Relaxed structures: Pnma MoO3(100) on F-43m VFeSb(110)

3 cells of MoO3(100) on 2 of VFeSb(110), with [001] along [1-10]; the film is strained by +4.0% and +3.8% in the plane and −3.8% along its normal. The learned potential PET-MAD placed the film on the substrate, for up to three pairs of terminations. DFT then relaxed up to 6 Å on each side of the interface, with the rest of the substrate held and the rest of the film rigid, and the same atoms of each slab alone.

The interface (22 Fe, 18 Mo, 54 O, 22 Sb and 22 V atoms), relaxed in r2SCAN+rVV10:
138
Lattice="4.0576 0 0 0 11.4766 0 0 0 56" pbc="T T F"
Sb 4.057 2.68 7.441
Sb 4.057 8.418 7.441
Fe 2.029 4.205 7.868
V 4.056 5.588 7.865
Fe 2.029 9.943 7.868
V 4.056 11.326 7.865
Fe 4.056 1.352 9.646
V 2.029 2.849 9.566
Fe 4.056 7.09 9.646
V 2.029 8.587 9.566
Sb 2.027 5.712 9.778
Sb 2.027 11.451 9.778
Sb 4.056 2.826 11.666
Sb 4.056 8.564 11.666
Fe 2.026 4.268 11.78
V 0.001 5.696 11.762
Fe 2.026 10.006 11.78
V 0.001 11.435 11.762
Sb 2.029 0 13.743
Fe 0 1.435 13.743
V 2.029 2.869 13.743
Sb 2.029 5.738 13.743
Fe 0 7.173 13.743
V 2.029 8.607 13.743
V 0 0 15.771
Sb 0 2.869 15.771
Fe 2.029 4.304 15.771
V 0 5.738 15.771
Sb 0 8.607 15.771
Fe 2.029 10.042 15.771
Sb 2.029 0 17.8
Fe 0 1.435 17.8
V 2.029 2.869 17.8
Sb 2.029 5.738 17.8
Fe 0 7.173 17.8
V 2.029 8.607 17.8
V 0 0 19.829
Sb 0 2.869 19.829
Fe 2.029 4.304 19.829
V 0 5.738 19.829
Sb 0 8.607 19.829
Fe 2.029 10.042 19.829
Sb 2.029 0 21.858
Fe 0 1.435 21.858
V 2.029 2.869 21.858
Sb 2.029 5.738 21.858
Fe 0 7.173 21.858
V 2.029 8.607 21.858
Sb 0.031 2.89 23.86
Fe 2.057 4.333 23.896
V 4.03 5.747 23.901
Sb 4.049 8.591 23.911
Fe 2.022 10.022 23.876
V 0.004 11.469 23.856
Sb 2.037 0.025 25.846
Fe 0.011 1.421 25.841
V 2.112 2.895 25.887
Sb 1.949 5.754 25.942
Fe 3.985 7.208 26.005
V 2.003 8.643 25.97
V 4.049 0.065 27.868
Sb 0.17 2.764 27.898
Fe 2.201 4.285 27.918
Fe 1.978 10.223 27.931
Sb 0.012 8.725 27.961
V 3.823 5.749 28.05
O 2.838 11.319 29.311
O 3.172 6.646 29.491
O 2.426 3.817 29.663
O 0.946 7.212 31.237
Mo 2.654 7.18 31.244
O 2.898 9.116 31.199
O 0.82 11.024 31.185
Mo 2.54 11.014 31.174
Mo 2.404 3.395 31.359
O 0.678 3.344 31.484
O 2.814 1.488 31.607
O 2.847 5.264 31.817
O 2.916 10.976 33.244
O 2.999 7.234 33.289
O 2.947 3.349 33.466
O 0.922 9.124 33.647
O 0.914 1.393 33.685
O 0.976 5.3 33.744
Mo 3.241 1.443 33.855
Mo 3.315 5.252 33.871
Mo 3.238 9.112 33.861
O 3.011 1.458 35.514
O 3.011 5.284 35.514
O 3.011 9.109 35.514
O 0.999 3.363 36.048
O 0.999 7.189 36.048
O 0.999 11.014 36.048
Mo 1.24 3.371 37.708
Mo 1.24 7.197 37.708
Mo 1.24 11.022 37.708
O 2.959 3.419 37.871
O 2.959 7.245 37.871
O 2.959 11.07 37.871
O 0.925 1.479 38.183
O 0.925 5.305 38.183
O 0.925 9.13 38.183
O 0.822 3.398 39.927
O 0.822 7.223 39.927
O 0.822 11.049 39.927
O 2.845 1.462 40.245
O 2.845 5.287 40.245
O 2.845 9.113 40.245
Mo 0.506 1.491 40.403
Mo 0.506 5.317 40.403
Mo 0.506 9.142 40.403
O 0.745 1.5 42.063
O 0.745 5.325 42.063
O 0.745 9.151 42.063
O 2.784 3.409 42.598
O 2.784 7.234 42.598
O 2.784 11.06 42.598
Mo 2.536 3.411 44.254
Mo 2.536 7.237 44.254
Mo 2.536 11.062 44.254
O 0.819 3.408 44.416
O 0.819 7.234 44.416
O 0.819 11.059 44.416
O 2.847 1.495 44.724
O 2.847 5.321 44.724
O 2.847 9.146 44.724
O 2.962 3.407 46.471
O 2.962 7.232 46.471
O 2.962 11.058 46.471
O 0.942 1.492 46.806
O 0.942 5.317 46.806
O 0.942 9.143 46.806
Mo 3.276 1.489 46.951
Mo 3.276 5.315 46.951
Mo 3.276 9.14 46.951
O 3.013 1.498 48.597
O 3.013 5.323 48.597
O 3.013 9.149 48.597

The strained slab of Pnma MoO3(100) alone (18 Mo and 54 O atoms), relaxed in r2SCAN+rVV10:
72
Lattice="4.0576 0 0 0 11.4766 0 0 0 33.6" pbc="T T F"
O 2.846 3.397 7.313
O 2.819 7.192 7.343
O 2.846 10.987 7.312
Mo 2.594 3.37 8.96
Mo 2.563 7.192 8.991
Mo 2.594 11.014 8.96
O 0.87 3.367 9.117
O 0.841 7.192 9.14
O 0.87 11.017 9.117
O 2.892 1.454 9.418
O 2.883 5.28 9.461
O 2.883 9.104 9.461
O 2.982 3.363 11.2
O 2.986 7.192 11.209
O 2.983 11.021 11.2
O 0.989 1.453 11.535
O 0.951 5.275 11.526
O 0.951 9.108 11.526
Mo 2.713 1.453 11.686
Mo 3.291 5.275 11.678
Mo 3.291 9.109 11.678
O 3.013 1.456 13.33
O 3.013 5.282 13.33
O 3.013 9.107 13.33
O 1 3.361 13.864
O 1 7.187 13.864
O 1 11.012 13.864
Mo 1.242 3.369 15.524
Mo 1.242 7.194 15.524
Mo 1.242 11.02 15.524
O 2.961 3.417 15.687
O 2.961 7.242 15.687
O 2.961 11.068 15.687
O 0.927 1.477 15.999
O 0.927 5.302 15.999
O 0.927 9.128 15.999
O 0.824 3.396 17.743
O 0.824 7.221 17.743
O 0.824 11.047 17.743
O 2.846 1.46 18.061
O 2.846 5.285 18.061
O 2.846 9.111 18.061
Mo 0.508 1.489 18.219
Mo 0.508 5.314 18.219
Mo 0.508 9.14 18.219
O 0.747 1.497 19.879
O 0.747 5.323 19.879
O 0.747 9.148 19.879
O 2.786 3.406 20.414
O 2.786 7.232 20.414
O 2.786 11.057 20.414
Mo 2.538 3.409 22.07
Mo 2.538 7.234 22.07
Mo 2.538 11.06 22.07
O 0.821 3.406 22.233
O 0.821 7.231 22.233
O 0.821 11.057 22.233
O 2.849 1.493 22.541
O 2.849 5.318 22.541
O 2.849 9.144 22.541
O 2.963 3.404 24.287
O 2.963 7.23 24.287
O 2.963 11.055 24.287
O 0.944 1.49 24.622
O 0.944 5.315 24.622
O 0.944 9.141 24.622
Mo 3.277 1.487 24.767
Mo 3.277 5.313 24.767
Mo 3.277 9.138 24.767
O 3.014 1.495 26.413
O 3.014 5.321 26.413
O 3.014 9.146 26.413
